Relaxed structures: P4/mbm Mo3B2(100) on P4/nmm NaMgAs(001)

2 cells of Mo3B2(100) on 2 of NaMgAs(001), with [001] along [110]; the film is strained by +2.7% and −1.8% in the plane and −0.2% along its normal. The learned potential PET-MAD placed the film on the substrate, for up to three pairs of terminations. DFT then relaxed up to 6 Å on each side of the interface, with the rest of the substrate held and the rest of the film rigid, and the same atoms of each slab alone.

The interface (12 As, 16 B, 12 Mg, 24 Mo and 12 Na atoms), relaxed in r2SCAN+rVV10:
76
Lattice="4.3654 4.3654 0 -4.3654 4.3654 0 0 0 44.8" pbc="T T F"
Na -0.007 2.186 6.701
Na -0.007 6.552 6.701
As -2.193 4.369 7.622
As 2.172 4.369 7.622
Mg 2.173 2.184 9.181
Mg -0.012 4.365 9.18
Mg 4.353 4.365 9.18
Mg 2.173 6.549 9.181
As -0.008 2.185 10.709
As -0.008 6.55 10.709
Na -2.183 4.365 11.724
Na 2.183 4.365 11.724
Na 0 2.183 13.633
Na 0 6.548 13.633
As -2.183 4.365 14.678
As 2.183 4.365 14.678
Mg 0 0 16.22
Mg -2.183 2.183 16.22
Mg 2.183 2.183 16.22
Mg 0 4.365 16.22
As 0 2.183 17.763
As 0 6.548 17.763
Na -2.183 4.365 18.808
Na 2.183 4.365 18.808
Na 0 2.183 20.717
Na 0 6.548 20.717
As 2.365 4.159 21.754
As -2.15 4.31 21.794
Mg 0.112 4.283 23.117
Mg 2.248 6.411 23.117
Mg -2.06 6.45 23.456
Mg 0.072 8.575 23.46
As 0.026 2.127 24.857
As -0.66 7.169 25.646
Na -1.842 3.994 25.704
Na 1.322 5.191 25.811
Mo -0.426 0.556 27.12
Mo 1.586 2.57 27.12
B -2.079 2.089 27.955
B 0.052 4.221 27.955
Mo -0.126 6.632 28.192
Mo -2.37 4.511 28.355
Mo -0.133 2.274 29.138
Mo 2.076 4.43 29.079
B -2.123 6.495 29.432
B 0.011 8.63 29.432
Mo -0.445 4.783 30.157
Mo 1.723 6.951 30.157
B 1.247 3.093 30.837
B 3.413 5.259 30.837
Mo -2.995 5.136 31.176
Mo -0.801 7.307 31.177
Mo -0.807 2.947 32.134
Mo 1.381 5.124 32.109
B -0.952 5.271 32.47
B 1.234 7.457 32.47
Mo 1.723 2.6 33.156
Mo 3.906 4.783 33.156
B 0.036 4.287 33.836
B 2.218 6.469 33.836
Mo -2.324 4.463 34.165
Mo -0.141 6.646 34.165
Mo -0.086 2.227 35.087
Mo 2.097 4.41 35.087
B -2.134 6.454 35.55
B 0.049 8.637 35.55
Mo -0.446 4.763 36.1
Mo 1.737 6.946 36.1
B 1.239 3.082 36.856
B 3.421 5.264 36.856
Mo -2.975 5.115 37.262
Mo -0.792 7.298 37.262
Mo -0.862 2.995 37.945
Mo 1.32 5.177 37.945
B -0.899 5.219 38.247
B 1.284 7.401 38.247

The strained slab of P4/mbm Mo3B2(100) alone (16 B and 24 Mo atoms), relaxed in r2SCAN+rVV10:
40
Lattice="4.3654 4.3654 0 -4.3654 4.3654 0 0 0 24" pbc="T T F"
Mo 1.808 2.489 6.471
Mo 3.991 4.672 6.471
B 0.227 4.071 7.197
B 2.409 6.253 7.197
Mo -2.176 4.291 7.499
Mo 0.007 6.473 7.499
Mo 0.037 2.077 8.345
Mo 2.22 4.26 8.345
B -1.988 6.285 8.69
B 0.195 8.468 8.69
Mo -0.304 4.602 9.393
Mo 1.878 6.784 9.393
B 1.382 2.915 10.098
B 3.565 5.098 10.098
Mo -2.843 4.958 10.421
Mo -0.66 7.14 10.421
Mo -0.653 2.768 11.365
Mo 1.529 4.95 11.365
B -0.803 5.099 11.716
B 1.38 7.282 11.716
Mo 1.873 2.424 12.403
Mo 4.056 4.607 12.403
B 0.186 4.111 13.082
B 2.369 6.293 13.082
Mo -2.174 4.287 13.411
Mo 0.009 6.47 13.411
Mo 0.065 2.051 14.334
Mo 2.248 4.234 14.334
B -1.983 6.278 14.797
B 0.2 8.46 14.797
Mo -0.296 4.587 15.346
Mo 1.887 6.77 15.346
B 1.389 2.906 16.102
B 3.572 5.088 16.102
Mo -2.825 4.939 16.508
Mo -0.642 7.122 16.508
Mo -0.712 2.818 17.192
Mo 1.471 5.001 17.192
B -0.749 5.042 17.493
B 1.434 7.225 17.493

The interface (12 As, 16 B, 12 Mg, 24 Mo and 12 Na atoms), relaxed in r2SCAN+rVV10:
76
Lattice="4.3654 4.3654 0 -4.3654 4.3654 0 0 0 44.8" pbc="T T F"
Na -0.007 2.186 6.66
Na -0.007 6.552 6.66
As -2.193 4.369 7.58
As 2.172 4.369 7.58
Mg 2.173 2.184 9.14
Mg -0.012 4.365 9.138
Mg 4.353 4.365 9.138
Mg 2.173 6.549 9.14
As -0.008 2.185 10.668
As -0.008 6.55 10.668
Na -2.183 4.365 11.682
Na 2.183 4.365 11.682
Na 0 2.183 13.591
Na 0 6.548 13.591
As -2.183 4.365 14.636
As 2.183 4.365 14.636
Mg 0 0 16.179
Mg -2.183 2.183 16.179
Mg 2.183 2.183 16.179
Mg 0 4.365 16.179
As 0 2.183 17.721
As 0 6.548 17.721
Na -2.183 4.365 18.766
Na 2.183 4.365 18.766
Na 0 2.183 20.675
Na 0 6.548 20.675
As -2.204 4.394 21.704
As 2.199 4.356 21.712
Mg 0.001 0.01 23.237
Mg 2.179 2.189 23.236
Mg -2.19 2.199 23.258
Mg -0.009 4.38 23.259
As 0.065 6.491 24.785
As -0.107 2.296 24.874
Na 2.525 4.032 25.657
Na -2.646 4.847 25.814
Mo -1.072 3.277 27.532
Mo 0.894 5.675 27.461
B -3.368 3.436 27.906
B -1.231 5.572 27.906
Mo -0.776 0.787 28.364
Mo 1.417 2.981 28.365
B -2.458 2.466 29.116
B -0.261 4.663 29.116
Mo -2.645 4.85 29.477
Mo -0.492 7.063 29.498
Mo -0.411 2.616 30.335
Mo 1.765 4.806 30.313
B -0.279 0.307 30.73
B 1.898 2.484 30.731
Mo -2.942 2.959 31.406
Mo -0.754 5.147 31.406
B -1.258 1.281 32.056
B 0.925 3.463 32.056
Mo 1.096 1.109 32.47
Mo 3.272 3.299 32.462
Mo -1.098 3.304 33.36
Mo 1.084 5.487 33.36
B -3.431 3.453 33.723
B -1.248 5.636 33.723
Mo -0.762 0.784 34.359
Mo 1.421 2.967 34.359
B -2.461 2.483 35.073
B -0.279 4.666 35.073
Mo -2.58 4.786 35.463
Mo -0.398 6.968 35.463
Mo -0.459 2.665 36.312
Mo 1.724 4.848 36.312
B -0.262 0.283 36.624
B 1.921 2.465 36.624
Mo -2.935 2.959 37.449
Mo -0.752 5.141 37.449
B -1.169 1.192 37.886
B 1.014 3.375 37.886
Mo 1.019 1.186 38.208
Mo 3.202 3.369 38.208

The strained slab of P4/mbm Mo3B2(100) alone (16 B and 24 Mo atoms), relaxed in r2SCAN+rVV10:
40
Lattice="4.3654 4.3654 0 -4.3654 4.3654 0 0 0 24" pbc="T T F"
Mo -1.141 3.351 6.698
Mo 1.042 5.534 6.698
B -3.356 3.384 7.005
B -1.174 5.567 7.005
Mo -0.734 0.762 7.426
Mo 1.449 2.945 7.426
B -2.444 2.472 8.269
B -0.261 4.654 8.269
Mo -2.668 4.878 8.602
Mo -0.485 7.061 8.602
Mo -0.404 2.614 9.422
Mo 1.779 4.797 9.422
B -0.278 0.305 9.83
B 1.905 2.488 9.83
Mo -2.94 2.968 10.514
Mo -0.757 5.15 10.514
B -1.255 1.283 11.161
B 0.928 3.466 11.161
Mo 1.087 1.123 11.567
Mo 3.27 3.306 11.567
Mo -1.1 3.311 12.465
Mo 1.083 5.493 12.465
B -3.432 3.46 12.829
B -1.25 5.642 12.829
Mo -0.763 0.791 13.464
Mo 1.42 2.973 13.464
B -2.462 2.49 14.178
B -0.28 4.673 14.178
Mo -2.582 4.792 14.568
Mo -0.399 6.975 14.568
Mo -0.46 2.671 15.417
Mo 1.723 4.854 15.417
B -0.263 0.289 15.729
B 1.92 2.472 15.729
Mo -2.936 2.965 16.554
Mo -0.753 5.148 16.554
B -1.17 1.198 16.991
B 1.012 3.381 16.991
Mo 1.018 1.193 17.313
Mo 3.2 3.375 17.313

The interface (12 As, 16 B, 12 Mg, 24 Mo and 12 Na atoms), relaxed in r2SCAN+rVV10:
76
Lattice="4.3654 4.3654 0 -4.3654 4.3654 0 0 0 46.08" pbc="T T F"
Na -0.007 2.186 7.049
Na -0.007 6.552 7.049
As -2.193 4.369 7.969
As 2.172 4.369 7.969
Mg 2.173 2.184 9.529
Mg -0.012 4.365 9.527
Mg 4.353 4.365 9.527
Mg 2.173 6.549 9.529
As -0.008 2.185 11.057
As -0.008 6.55 11.057
Na -2.183 4.365 12.071
Na 2.183 4.365 12.071
Na 0 2.183 13.98
Na 0 6.548 13.98
As -2.183 4.365 15.025
As 2.183 4.365 15.025
Mg 0 0 16.568
Mg -2.183 2.183 16.568
Mg 2.183 2.183 16.568
Mg 0 4.365 16.568
As 0 2.183 18.11
As 0 6.548 18.11
Na -2.183 4.365 19.155
Na 2.183 4.365 19.155
Na 0 2.183 21.064
Na 0 6.548 21.064
As -2.223 4.406 22.086
As 2.164 4.382 22.115
Mg -0.011 0.018 23.631
Mg -2.221 2.224 23.647
Mg 2.163 2.191 23.635
Mg -0.043 4.403 23.649
As -0.088 2.27 25.21
As 0.01 6.537 25.217
Na 2.342 4.206 25.872
Na -2.438 4.588 26.254
B 1.608 2.783 28.089
B 3.776 4.951 28.088
Mo -0.571 2.765 28.226
Mo 1.496 5.064 28.444
Mo -0.703 7.262 29.057
Mo -2.907 5.101 29.175
B -2.724 2.785 29.425
B -0.591 4.919 29.426
Mo -1.074 1.076 30.23
Mo 1.118 3.268 30.231
B -1.528 5.922 30.808
B 0.638 8.088 30.808
Mo -1.397 3.591 31.218
Mo 0.759 5.801 31.238
Mo 2.992 3.568 32.144
Mo 0.825 1.369 32.16
B -1.549 1.561 32.498
B 0.633 3.743 32.498
Mo -3.241 3.254 33.189
Mo -1.059 5.436 33.189
B -0.568 0.578 33.872
B 1.615 2.761 33.872
Mo -0.72 2.914 34.203
Mo 1.463 5.096 34.203
Mo -2.897 5.09 35.153
Mo -0.714 7.273 35.153
B -2.752 2.761 35.463
B -0.569 4.944 35.463
Mo -1.072 1.082 36.175
Mo 1.111 3.264 36.175
B -3.799 3.808 36.919
B -1.616 5.99 36.919
Mo -1.448 3.64 37.224
Mo 0.734 5.823 37.224
Mo 0.73 1.467 38.088
Mo 2.913 3.65 38.088
B -1.624 1.628 38.393
B 0.559 3.811 38.393
Mo -3.175 3.177 39.078
Mo -0.992 5.36 39.078

The strained slab of P4/mbm Mo3B2(100) alone (16 B and 24 Mo atoms), relaxed in r2SCAN+rVV10:
40
Lattice="4.3654 4.3654 0 -4.3654 4.3654 0 0 0 24" pbc="T T F"
B -0.633 0.645 6.469
B 1.55 2.828 6.469
Mo -0.672 2.867 6.816
Mo 1.511 5.049 6.816
Mo -2.941 5.136 7.514
Mo -0.758 7.319 7.514
B -2.79 2.803 7.85
B -0.608 4.985 7.85
Mo -1.096 1.108 8.64
Mo 1.087 3.291 8.64
B -3.751 3.763 9.209
B -1.568 5.946 9.209
Mo -1.444 3.639 9.659
Mo 0.739 5.821 9.659
Mo 0.792 1.402 10.573
Mo 2.975 3.585 10.573
B -1.577 1.589 10.915
B 0.605 3.772 10.915
Mo -3.269 3.282 11.605
Mo -1.087 5.465 11.605
B -0.596 0.607 12.289
B 1.587 2.789 12.289
Mo -0.748 2.942 12.62
Mo 1.435 5.125 12.62
Mo -2.925 5.118 13.569
Mo -0.743 7.301 13.569
B -2.78 2.789 13.879
B -0.597 4.972 13.879
Mo -1.1 1.11 14.592
Mo 1.083 3.292 14.592
B -3.827 3.836 15.336
B -1.644 6.019 15.336
Mo -1.477 3.669 15.641
Mo 0.706 5.851 15.641
Mo 0.702 1.495 16.505
Mo 2.885 3.678 16.505
B -1.652 1.657 16.81
B 0.531 3.839 16.81
Mo -3.203 3.205 17.495
Mo -1.021 5.388 17.495
